Relaxed structures from a DFT study of Li on Ta's site in Ta2O5 (C2/c)

They can include metastable forms and reference structures, such as a clean host or a free molecule. Learned potentials proposed many of the starting structures, and made any amorphous part.

A periodic cell (LiO120Ta47, charge -3, atomic moments summing to 0.8 μB), relaxed in r2SCAN:
168
Lattice="-12.8228 0 -0.0563 -3.7247 7.3006 -10.7666 -3.7247 -7.3006 -10.7666" pbc="T T T"
O -7.854 0.358 -20.181
O -10.602 -0.368 -19.526
O -13.116 0.267 -19
O -15.971 -0.3 -18.721
O -12.092 -2.097 -18.187
O -18.474 0.325 -18.075
Ta -16.731 1.224 -17.691
Ta -10.252 -1.166 -17.626
O -8.478 -0.49 -17.489
O -14.895 1.915 -17.499
Ta -6.685 -1.157 -17.449
Ta -13.136 1.268 -17.433
O -17.666 -2.098 -16.885
O -11.259 0.348 -16.863
O -17.673 2.798 -16.871
O -7.341 -2.7 -16.306
O -13.759 -0.282 -16.33
O -7.355 2.159 -16.294
O -10.26 -2.168 -16.055
O -16.648 0.28 -16.034
O -10.249 2.709 -16.029
O -12.755 -2.793 -15.508
O -12.764 2.091 -15.496
O -6.358 -0.364 -15.442
Ta -17.304 -1.195 -14.968
Ta -10.882 -3.661 -14.933
Ta -10.925 1.215 -14.935
Ta -17.349 3.64 -14.944
O -9.112 -4.362 -14.833
O -15.54 -1.944 -14.837
Ta -13.756 -1.24 -14.764
O -9.142 0.5 -14.827
O -15.559 2.942 -14.833
Ta -7.325 -3.645 -14.743
Ta -7.366 1.195 -14.738
Ta -13.799 3.668 -14.723
O -11.931 -0.344 -14.199
O -11.894 4.497 -14.19
O -5.507 -2.781 -14.148
O -5.511 2.078 -14.142
O -14.41 -4.549 -13.724
O -8.022 -2.161 -13.615
O -14.44 0.262 -13.639
O -8.014 2.7 -13.602
O -14.384 5.133 -13.61
O -17.314 -5.138 -13.381
O -10.893 -2.695 -13.365
O -17.323 -0.284 -13.356
O -17.328 4.596 -13.36
O -10.907 2.144 -13.345
O -7.001 -4.52 -12.782
O -13.394 -2.074 -12.825
O -7.008 0.347 -12.772
O -13.412 2.759 -12.81
O -7.014 5.222 -12.767
Ta -11.564 -6.099 -12.257
O -9.811 -5.348 -12.178
Ta -5.195 -3.648 -12.198
Ta -11.58 -1.203 -12.235
O -9.797 -0.476 -12.153
Ta -5.172 1.225 -12.206
O -16.215 1.929 -12.162
Ta -11.567 3.66 -12.231
Ta -5.163 6.104 -12.196
Ta -14.428 -3.646 -12.103
O -16.208 -2.981 -12.126
Ta -14.436 1.227 -12.071
O -9.79 4.365 -12.144
Ta -8.034 -6.062 -12.023
Ta -8.04 -1.199 -12.043
Ta -8.015 3.673 -12.036
Ta -14.441 6.159 -11.996
O -12.651 -4.562 -11.49
O -6.176 -2.086 -11.461
O -12.595 0.346 -11.493
O -6.184 2.773 -11.463
O -12.56 5.175 -11.534
O -15.012 -5.199 -11.056
O -15.1 -0.273 -10.952
O -15.125 4.565 -10.985
O -8.695 -2.675 -10.927
O -8.693 2.159 -10.925
O -8.701 7.032 -10.936
O -11.528 -7.028 -10.677
O -11.565 -2.173 -10.697
O -11.567 2.689 -10.658
O -5.17 -4.61 -10.64
O -5.173 0.271 -10.628
O -5.171 5.119 -10.638
O -13.991 6.843 -10.214
O -7.75 -5.187 -10.146
O -14.074 -2.764 -10.141
O -7.676 -0.342 -10.098
O -14.087 2.083 -10.126
O -7.683 4.517 -10.094
Ta -12.313 6.098 -9.558
Ta -5.712 -6.187 -9.529
O -10.481 -4.354 -9.482
Ta -12.291 -3.699 -9.522
Ta -5.842 -1.243 -9.519
O -10.473 0.485 -9.452
Ta -12.25 1.202 -9.546
Ta -5.849 3.638 -9.512
O -10.478 5.359 -9.49
Ta -8.704 -3.696 -9.372
O -4.062 -1.931 -9.431
Ta -15.1 -1.253 -9.381
Ta -8.699 1.193 -9.357
O -4.071 2.92 -9.423
Ta -15.119 3.637 -9.4
Ta -8.738 6.075 -9.35
Li -15.148 -6.15 -9.318
O -6.858 -2.774 -8.785
O -13.269 -0.333 -8.811
O -6.857 2.082 -8.782
O -13.266 4.495 -8.809
O -13.14 -5.173 -8.718
O -2.99 -4.545 -8.26
O -9.371 -2.148 -8.253
O -9.367 2.701 -8.254
O -2.956 0.271 -8.221
O -2.946 5.124 -8.227
O -12.224 -2.659 -7.99
O -5.839 -0.269 -7.953
O -12.247 2.156 -7.972
O -5.843 -5.147 -7.932
O -5.841 4.589 -7.942
O -14.742 -2.066 -7.457
O -8.39 -4.511 -7.432
O -8.346 0.348 -7.417
O -14.76 2.77 -7.442
Ta -6.461 -3.676 -6.876
Ta -12.909 -1.201 -6.862
Ta -12.934 3.676 -6.868
O -11.137 -0.485 -6.756
Ta -6.511 1.23 -6.834
O -11.148 4.367 -6.769
Ta -2.944 -3.686 -6.742
O -4.742 -2.911 -6.733
Ta -9.359 -1.22 -6.677
O -4.733 1.938 -6.745
Ta -9.374 3.665 -6.678
Ta -2.956 1.228 -6.65
O -7.532 -2.087 -6.098
O -13.937 0.351 -6.124
O -7.523 2.775 -6.107
O -10.05 -2.698 -5.554
O -10.027 2.142 -5.595
O -3.622 -0.266 -5.534
O -12.918 -2.156 -5.287
O -6.501 0.267 -5.269
O -12.922 2.7 -5.3
O -9.011 -0.343 -4.73
O -2.606 2.088 -4.704
O -2.601 -2.756 -4.63
Ta -7.186 -1.271 -4.181
Ta -13.589 1.197 -4.182
O -5.404 -1.942 -4.052
O -11.81 0.5 -4.09
Ta -3.625 -1.238 -3.961
Ta -10.031 1.207 -4
O -1.781 -0.339 -3.375
O -8.186 2.092 -3.432
O -4.284 0.27 -2.836
O -7.193 -0.285 -2.6
O -9.694 0.362 -2.076
O -12.494 -0.489 -1.432
O -2.465 0.345 -0.695

A periodic cell (LiO120Ta47, charge -1, atomic moments summing to 0.8 μB), relaxed in r2SCAN:
168
Lattice="-12.8228 0 -0.0563 -3.7247 7.3006 -10.7666 -3.7247 -7.3006 -10.7666" pbc="T T T"
O -7.745 0.69 -20.461
Li -18.572 1.12 -19.881
O -10.551 -0.347 -19.554
O -13.067 0.285 -19.023
O -15.954 -0.307 -18.703
O -12.081 -2.082 -18.187
O -18.439 0.315 -18.052
Ta -10.228 -1.184 -17.607
O -8.45 -0.477 -17.561
Ta -16.675 1.209 -17.64
Ta -13.098 1.284 -17.46
O -14.863 1.934 -17.508
Ta -6.662 -1.166 -17.431
O -17.656 -2.104 -16.866
O -11.248 0.352 -16.873
O -17.654 2.786 -16.864
O -13.772 -0.268 -16.389
O -7.345 -2.692 -16.292
O -7.344 2.142 -16.306
O -10.236 -2.153 -16.037
O -16.616 0.276 -16.004
O -10.231 2.718 -16.032
O -12.746 -2.756 -15.495
O -12.746 2.089 -15.505
O -6.339 -0.365 -15.429
Ta -10.902 -3.659 -14.914
Ta -17.302 -1.208 -14.944
Ta -10.905 1.213 -14.937
Ta -17.335 3.633 -14.94
O -9.129 -4.352 -14.815
O -15.527 -1.946 -14.821
Ta -13.764 -1.184 -14.82
O -9.129 0.492 -14.833
O -15.547 2.938 -14.838
Ta -7.339 -3.649 -14.734
Ta -7.351 1.2 -14.739
Ta -13.781 3.653 -14.731
O -11.925 -0.343 -14.187
O -11.891 4.504 -14.186
O -5.503 -2.784 -14.128
O -5.502 2.074 -14.137
O -14.426 0.28 -13.656
O -8.017 -2.149 -13.611
O -8.012 2.697 -13.605
O -14.378 5.118 -13.611
O -14.464 -4.638 -13.536
O -17.337 -5.152 -13.355
O -10.913 -2.673 -13.353
O -10.893 2.144 -13.35
O -17.345 4.586 -13.355
O -17.314 -0.29 -13.338
O -13.428 -2.041 -12.857
O -7.023 -4.519 -12.774
O -6.995 0.359 -12.767
O -13.4 2.753 -12.811
O -7.024 5.225 -12.773
Ta -11.589 -6.101 -12.217
Ta -5.174 -3.637 -12.202
Ta -11.508 -1.153 -12.228
Ta -5.154 1.236 -12.197
O -16.196 1.928 -12.152
Ta -11.562 3.653 -12.223
Ta -5.187 6.101 -12.203
Ta -8.054 -6.079 -12.082
O -9.831 -5.345 -12.149
Ta -14.315 -3.481 -12.102
O -9.76 -0.456 -12.105
Ta -14.419 1.225 -12.067
O -9.787 4.366 -12.142
O -16.176 -3.062 -12.046
Ta -7.979 -1.192 -12.042
Ta -8.017 3.667 -12.038
Ta -14.432 6.107 -11.995
O -6.164 -2.051 -11.469
O -12.579 0.347 -11.498
O -6.173 2.786 -11.456
O -12.556 5.168 -11.519
O -12.756 -4.598 -11.438
O -15.07 -0.31 -10.963
O -15.118 4.54 -10.976
O -8.678 -2.686 -10.927
O -8.69 2.165 -10.914
O -8.695 7.039 -10.936
O -11.631 -2.196 -10.73
O -11.563 2.683 -10.651
O -11.532 -7.023 -10.643
O -16.061 -5.947 -10.623
O -5.314 -4.515 -10.6
O -5.165 0.289 -10.613
O -5.174 5.159 -10.615
O -13.99 6.822 -10.196
O -7.731 -5.215 -10.079
O -14.143 -2.863 -10.125
O -7.672 -0.339 -10.079
O -14.086 2.07 -10.12
O -7.683 4.522 -10.094
Ta -5.992 -6.032 -9.521
O -10.476 -4.346 -9.47
Ta -12.289 -3.713 -9.493
Ta -5.837 -1.217 -9.505
Ta -12.248 1.201 -9.531
Ta -5.844 3.642 -9.514
O -10.478 5.351 -9.492
Ta -12.323 6.086 -9.54
O -4.065 -1.927 -9.416
Ta -15.113 -1.24 -9.361
O -10.47 0.481 -9.442
O -4.071 2.926 -9.409
Ta -15.113 3.628 -9.379
Ta -8.752 6.054 -9.365
Ta -8.729 -3.616 -9.335
Ta -8.699 1.2 -9.346
O -6.857 -2.762 -8.771
O -13.269 -0.351 -8.817
O -6.86 2.094 -8.765
O -13.262 4.485 -8.793
O -13.13 -5.197 -8.703
O -2.935 -4.569 -8.261
O -9.381 -2.127 -8.239
O -2.96 0.275 -8.226
O -9.375 2.696 -8.224
O -2.933 5.142 -8.229
O -12.227 -2.66 -7.983
O -12.25 2.145 -7.953
O -5.856 -5.142 -7.926
O -5.84 -0.261 -7.93
O -5.845 4.596 -7.939
O -14.741 -2.077 -7.455
O -8.354 -4.486 -7.424
O -8.353 0.355 -7.393
O -14.765 2.769 -7.429
Ta -12.931 -1.199 -6.851
Ta -12.928 3.669 -6.852
Ta -6.476 -3.592 -6.824
Ta -6.515 1.241 -6.818
O -11.149 4.373 -6.758
Ta -2.919 -3.713 -6.74
O -4.722 -2.932 -6.741
O -11.152 -0.469 -6.75
O -4.737 1.947 -6.728
Ta -9.371 3.68 -6.666
Ta -9.387 -1.179 -6.645
Ta -2.965 1.232 -6.641
O -7.526 -2.065 -6.085
O -13.946 0.35 -6.119
O -7.532 2.79 -6.081
O -10.036 -2.69 -5.552
O -3.628 -0.279 -5.545
O -10.043 2.197 -5.513
O -12.922 -2.154 -5.28
O -12.928 2.698 -5.278
O -6.518 0.281 -5.247
O -9.031 -0.329 -4.713
O -2.619 2.086 -4.699
O -2.603 -2.773 -4.647
Ta -13.602 1.198 -4.17
O -5.413 -1.944 -4.057
Ta -7.183 -1.246 -4.142
O -11.824 0.497 -4.078
Ta -3.62 -1.265 -3.984
Ta -10.052 1.204 -3.957
O -1.804 -0.345 -3.383
O -8.215 2.119 -3.388
O -4.323 0.268 -2.872
O -7.196 -0.27 -2.565
O -9.695 0.339 -2.041
O -12.491 -0.544 -1.45
O -2.48 0.365 -0.72

A periodic cell (LiO120Ta47, charge +1, atomic moments summing to 0.9 μB), relaxed in r2SCAN:
168
Lattice="-12.8228 0 -0.0563 -3.7247 7.3006 -10.7666 -3.7247 -7.3006 -10.7666" pbc="T T T"
Li -18.394 0.772 -19.924
O -10.522 -0.32 -19.571
O -13.05 0.293 -19.03
O -15.995 -0.27 -18.747
O -12.074 -2.067 -18.203
O -18.48 0.367 -18.062
Ta -16.691 1.23 -17.666
Ta -10.229 -1.182 -17.603
O -8.451 -0.468 -17.575
Ta -13.107 1.274 -17.461
O -14.874 1.94 -17.537
Ta -6.671 -1.161 -17.443
O -17.657 -2.084 -16.884
O -11.242 0.363 -16.882
O -17.691 2.821 -16.847
O -13.768 -0.251 -16.374
O -7.332 2.137 -16.37
O -7.358 -2.679 -16.312
O -10.235 -2.138 -16.032
O -16.635 0.309 -16.023
O -10.215 2.731 -16.039
O -12.749 -2.748 -15.504
O -12.716 2.093 -15.519
O -6.345 -0.348 -15.444
Ta -17.3 -1.186 -14.968
Ta -10.917 -3.645 -14.914
O -9.114 0.507 -14.854
Ta -10.912 1.201 -14.936
Ta -17.189 3.595 -14.884
O -9.142 -4.344 -14.827
Ta -7.364 -3.635 -14.753
O -15.534 -1.929 -14.844
Ta -13.768 -1.186 -14.802
O -15.465 2.898 -14.801
Ta -7.35 1.198 -14.742
Ta -13.689 3.686 -14.732
O -5.52 -2.762 -14.152
O -11.923 -0.337 -14.184
O -5.482 2.105 -14.16
O -11.87 4.514 -14.194
O -14.454 -4.619 -13.562
O -8.031 -2.133 -13.622
O -14.424 0.283 -13.65
O -7.986 2.73 -13.647
O -14.378 5.131 -13.642
O -17.336 -5.122 -13.359
O -17.325 -0.276 -13.354
O -10.878 2.148 -13.361
O -17.314 4.617 -13.363
O -10.925 -2.674 -13.345
O -7.041 -4.486 -12.782
O -13.442 -2.054 -12.841
O -7.01 0.382 -12.802
O -13.374 2.76 -12.808
O -7.021 5.266 -12.781
Ta -5.194 -3.574 -12.252
Ta -11.608 -6.082 -12.215
Ta -11.536 -1.167 -12.216
Ta -5.15 1.24 -12.203
O -16.199 1.941 -12.168
Ta -11.536 3.641 -12.206
Ta -5.171 6.133 -12.191
O -9.841 -5.296 -12.109
Ta -14.36 -3.513 -12.084
O -16.202 -3 -12.086
Ta -8.001 -1.174 -12.055
O -9.786 -0.457 -12.104
Ta -14.414 1.243 -12.074
Ta -8 3.671 -12.054
O -9.766 4.371 -12.149
Ta -8.082 -5.977 -11.994
Ta -14.439 6.106 -12.018
O -6.184 -2.018 -11.485
O -12.595 0.347 -11.486
O -6.165 2.802 -11.472
O -12.531 5.163 -11.534
O -12.698 -4.553 -11.449
O -15.192 -5.368 -10.954
O -15.096 -0.283 -10.961
O -15.109 4.528 -11.005
O -8.686 -2.681 -10.932
O -8.683 2.172 -10.941
O -8.68 7.07 -10.94
O -5.345 -4.5 -10.661
O -11.637 -2.177 -10.692
O -11.536 -7.017 -10.648
O -5.166 0.301 -10.618
O -11.546 2.678 -10.635
O -5.159 5.177 -10.615
O -13.968 6.774 -10.222
O -7.717 -5.198 -10.056
O -14.153 -2.835 -10.114
O -7.678 -0.324 -10.092
O -14.082 2.073 -10.117
O -7.669 4.537 -10.115
O -16.065 -5.128 -9.998
O -3.881 -6.359 -9.559
Ta -12.281 6.056 -9.561
Ta -5.965 -6.021 -9.536
Ta -12.3 -3.698 -9.494
Ta -5.848 -1.203 -9.511
Ta -12.254 1.197 -9.526
Ta -5.838 3.649 -9.519
O -10.447 5.346 -9.502
O -10.489 -4.337 -9.439
O -4.08 -1.94 -9.43
Ta -15.137 -1.221 -9.379
O -10.472 0.487 -9.433
Ta -8.704 1.219 -9.363
O -4.066 2.934 -9.413
Ta -15.109 3.633 -9.396
Ta -8.723 6.062 -9.375
Ta -8.749 -3.568 -9.321
O -6.866 -2.746 -8.778
O -13.284 -0.365 -8.783
O -6.858 2.103 -8.776
O -13.245 4.48 -8.802
O -13.267 -5.137 -8.697
O -2.915 5.172 -8.257
O -9.394 -2.097 -8.242
O -2.964 0.255 -8.202
O -9.37 2.712 -8.24
O -5.842 -5.113 -7.951
O -12.236 -2.654 -7.969
O -5.842 -0.252 -7.935
O -12.255 2.14 -7.948
O -5.847 4.606 -7.948
O -14.797 -2.173 -7.472
O -8.336 -4.471 -7.415
O -8.354 0.369 -7.401
O -14.768 2.778 -7.437
Ta -12.904 -1.185 -6.856
Ta -12.922 3.682 -6.864
Ta -6.511 -3.607 -6.829
O -4.666 -2.993 -6.808
Ta -6.51 1.264 -6.832
O -11.147 4.385 -6.772
O -11.153 -0.467 -6.713
O -4.73 1.951 -6.73
Ta -9.367 3.689 -6.677
Ta -9.365 -1.151 -6.637
Ta -2.954 1.249 -6.637
Ta -2.908 -3.469 -6.287
O -7.51 -2.053 -6.099
O -13.951 0.336 -6.115
O -7.531 2.804 -6.092
O -10.012 -2.692 -5.568
O -3.625 -0.268 -5.521
O -10.039 2.199 -5.53
O -12.971 -2.183 -5.288
O -6.515 0.298 -5.257
O -12.929 2.711 -5.285
O -9.02 -0.329 -4.717
O -2.622 2.101 -4.702
O -2.672 -2.734 -4.614
Ta -13.589 1.232 -4.173
Ta -7.171 -1.208 -4.144
O -11.822 0.509 -4.072
O -5.398 -1.912 -4.049
Ta -10.048 1.221 -3.967
Ta -3.693 -1.06 -3.854
O -1.813 -0.313 -3.365
O -8.213 2.121 -3.395
O -4.39 0.39 -2.854
O -7.174 -0.245 -2.568
O -9.686 0.349 -2.042
O -12.485 -0.494 -1.402
O -2.459 0.387 -0.704

A periodic cell (LiO50Ta19, charge -3, atomic moments summing to 0.8 μB), relaxed in r2SCAN:
70
Lattice="6.4114 -7.3006 0.0282 -7.7548 -2.4335 5.341 -5.068 -7.3006 -5.3974" pbc="T T T"
Ta -0.631 -13.498 -4.137
Ta -3.613 -11.004 -3.967
O -5.478 -6.985 -4.044
Li -3.707 -6.214 -3.92
O -1.815 -14.967 -3.37
O -1.775 -10.111 -3.409
O 2.114 -11.879 -2.895
O -4.287 -9.493 -2.853
O -7.155 -10.003 -2.606
O -0.746 -7.618 -2.551
O -0.739 -12.467 -2.548
O -3.262 -11.828 -2.051
O 3.16 -9.4 -2.011
O -3.25 -6.999 -1.888
Ta -1.387 -10.992 -1.473
Ta -7.836 -8.499 -1.476
Ta -1.514 -6.106 -1.523
O -6.074 -12.631 -1.414
Ta 2.143 -11.019 -1.372
O 0.358 -10.243 -1.359
O -6.065 -7.811 -1.352
Ta -4.308 -13.361 -1.259
Ta -4.27 -8.498 -1.302
O 0.327 -5.411 -1.324
Ta 2.086 -6.052 -1.221
O -8.826 -11.882 -0.77
O -2.419 -14.258 -0.701
O -2.438 -9.415 -0.709
O 3.956 -6.975 -0.673
O -2.45 -4.531 -0.701
O -4.981 -14.834 -0.162
O -4.94 -10.013 -0.151
O -4.948 -5.162 -0.181
O 1.427 -2.746 -0.159
O 1.457 -7.593 -0.115
O -7.824 -14.366 0.093
O -1.433 -11.897 0.124
O -7.804 -9.472 0.088
O -1.413 -7.035 0.137
O -1.436 -2.201 0.09
O -10.265 -10.206 0.55
O -3.965 -12.558 0.654
O -3.95 -7.666 0.693
O 2.415 -5.223 0.66
O -3.937 -2.798 0.701
Ta -8.583 -10.955 1.184
Ta -2.092 -8.532 1.192
Ta -8.517 -6.14 1.228
Ta -2.108 -3.685 1.227
O -6.743 -11.68 1.257
O -0.322 -9.265 1.34
O -6.721 -6.809 1.31
O -0.331 -4.391 1.335
Ta -5.001 -10.967 1.421
Ta 1.474 -8.589 1.433
Ta -4.959 -6.081 1.411
O -3.121 -10.081 1.983
O -9.38 -7.609 2.039
O -3.091 -5.239 1.966
O -5.652 -9.497 2.546
O -5.586 -4.618 2.546
O 0.744 -7.114 2.628
O -2.096 -7.598 2.8
O -8.478 -5.093 2.76
O -4.614 -6.987 3.347
O -4.602 -2.11 3.359
Ta -2.768 -10.929 3.904
Ta -2.759 -6.108 3.926
O -0.993 -10.211 4.008
Ta -5.643 -3.62 4.167

A periodic cell (LiO120Ta47, charge -3, atomic moments summing to 0.8 μB), relaxed in r2SCAN:
168
Lattice="-12.8228 0 -0.0563 -3.7247 7.3006 -10.7666 -3.7247 -7.3006 -10.7666" pbc="T T T"
O -7.875 0.346 -20.178
O -10.608 -0.362 -19.529
O -13.121 0.268 -19.004
O -15.97 -0.308 -18.721
O -12.096 -2.099 -18.185
O -18.473 0.318 -18.08
Ta -16.727 1.216 -17.698
Ta -10.249 -1.168 -17.63
O -8.477 -0.492 -17.486
O -14.895 1.912 -17.497
Ta -6.684 -1.162 -17.449
Ta -13.137 1.263 -17.439
O -17.668 -2.101 -16.89
O -11.26 0.349 -16.865
O -17.671 2.791 -16.877
O -7.344 -2.702 -16.309
O -13.756 -0.279 -16.329
O -7.353 2.151 -16.307
O -10.266 -2.17 -16.058
O -16.649 0.277 -16.044
O -10.241 2.704 -16.03
O -12.759 -2.791 -15.5
O -12.759 2.092 -15.495
O -6.357 -0.363 -15.446
Ta -17.305 -1.199 -14.972
Ta -17.345 3.638 -14.954
Ta -10.892 -3.661 -14.928
O -15.54 -1.952 -14.853
Ta -10.92 1.207 -14.936
O -9.12 -4.364 -14.836
Ta -13.764 -1.237 -14.761
O -9.139 0.497 -14.827
O -15.558 2.938 -14.836
Ta -7.331 -3.649 -14.746
Ta -7.361 1.198 -14.745
Ta -13.793 3.659 -14.731
O -5.515 -2.775 -14.159
O -11.931 -0.344 -14.196
O -11.896 4.496 -14.189
O -5.514 2.082 -14.145
O -14.45 -4.641 -13.599
O -8.03 -2.16 -13.622
O -14.447 0.263 -13.642
O -8.018 2.699 -13.606
O -14.385 5.129 -13.614
O -17.315 -5.13 -13.391
O -10.897 -2.697 -13.36
O -17.324 -0.276 -13.368
O -17.325 4.602 -13.372
O -10.905 2.143 -13.347
O -7.002 -4.517 -12.793
O -13.408 -2.077 -12.828
O -7.011 0.347 -12.778
O -13.412 2.757 -12.811
O -7.009 5.219 -12.773
Ta -11.577 -6.066 -12.236
O -9.802 -5.355 -12.179
Ta -5.174 -3.634 -12.207
O -16.227 -2.888 -12.185
Ta -11.586 -1.204 -12.232
O -9.803 -0.48 -12.151
Ta -5.172 1.224 -12.21
O -16.216 1.93 -12.159
Ta -11.565 3.656 -12.232
Ta -5.151 6.109 -12.197
Ta -14.463 -3.621 -12.064
Ta -8.04 -1.199 -12.051
Ta -14.435 1.228 -12.072
O -9.789 4.367 -12.147
Ta -8.025 -6.059 -12.038
Ta -8.013 3.674 -12.041
Ta -14.433 6.135 -11.997
O -12.576 -4.516 -11.504
O -6.186 -2.082 -11.467
O -12.597 0.351 -11.498
O -6.186 2.772 -11.464
O -12.56 5.171 -11.53
O -15.135 -5.118 -10.982
O -15.093 -0.28 -10.95
O -15.128 4.553 -10.986
O -8.699 -2.682 -10.933
O -8.697 2.164 -10.922
O -8.698 7.033 -10.941
O -11.533 -7.022 -10.67
O -5.168 -4.599 -10.65
O -11.587 -2.147 -10.677
O -11.568 2.687 -10.658
O -5.174 0.27 -10.632
O -5.168 5.114 -10.646
O -13.995 6.834 -10.214
O -7.735 -5.194 -10.148
O -14.114 -2.811 -10.143
O -7.681 -0.344 -10.099
O -14.091 2.079 -10.127
O -7.683 4.52 -10.097
Ta -12.311 6.098 -9.564
Ta -5.718 -6.173 -9.532
O -10.468 -4.363 -9.473
Ta -12.268 -3.719 -9.54
Ta -5.848 -1.241 -9.525
O -10.475 0.483 -9.454
Ta -12.252 1.198 -9.549
Ta -5.848 3.637 -9.516
O -10.479 5.362 -9.493
Ta -8.688 -3.697 -9.378
O -4.068 -1.935 -9.435
Ta -15.111 -1.249 -9.374
Ta -8.702 1.194 -9.358
O -4.073 2.916 -9.422
Ta -15.119 3.633 -9.395
Ta -8.736 6.079 -9.36
Li -15.191 -6.199 -9.332
O -6.857 -2.778 -8.792
O -13.275 -0.341 -8.821
O -6.862 2.083 -8.781
O -13.269 4.493 -8.812
O -13.116 -5.178 -8.722
O -2.967 -4.556 -8.278
O -9.37 -2.156 -8.26
O -2.966 0.265 -8.225
O -9.376 2.689 -8.237
O -2.95 5.121 -8.228
O -12.233 -2.662 -8.007
O -5.842 -0.269 -7.957
O -12.252 2.152 -7.975
O -5.839 -5.143 -7.938
O -5.842 4.591 -7.947
O -14.747 -2.076 -7.463
O -8.379 -4.517 -7.43
O -8.348 0.343 -7.415
O -14.765 2.764 -7.444
Ta -6.463 -3.673 -6.87
Ta -12.905 -1.213 -6.875
Ta -12.934 3.675 -6.874
Ta -2.937 -3.701 -6.753
O -11.133 -0.491 -6.761
Ta -6.514 1.229 -6.835
O -11.151 4.367 -6.774
O -4.732 -2.925 -6.743
Ta -9.355 -1.229 -6.686
O -4.734 1.933 -6.745
Ta -9.375 3.671 -6.675
Ta -2.957 1.223 -6.647
O -7.528 -2.095 -6.103
O -13.938 0.344 -6.131
O -7.533 2.771 -6.104
O -10.048 -2.704 -5.558
O -3.625 -0.273 -5.537
O -10.045 2.168 -5.545
O -12.916 -2.162 -5.296
O -6.508 0.261 -5.272
O -12.923 2.696 -5.306
O -9.019 -0.352 -4.729
O -2.609 2.083 -4.711
O -2.601 -2.763 -4.649
Ta -7.179 -1.264 -4.162
Ta -13.591 1.196 -4.188
O -5.399 -1.949 -4.054
O -11.815 0.489 -4.091
Ta -3.62 -1.248 -3.967
Ta -10.028 1.175 -3.99
O -1.779 -0.342 -3.379
O -8.205 2.096 -3.429
O -4.281 0.266 -2.845
O -7.19 -0.27 -2.606
O -9.687 0.35 -2.052
O -12.481 -0.483 -1.424
O -2.461 0.343 -0.707
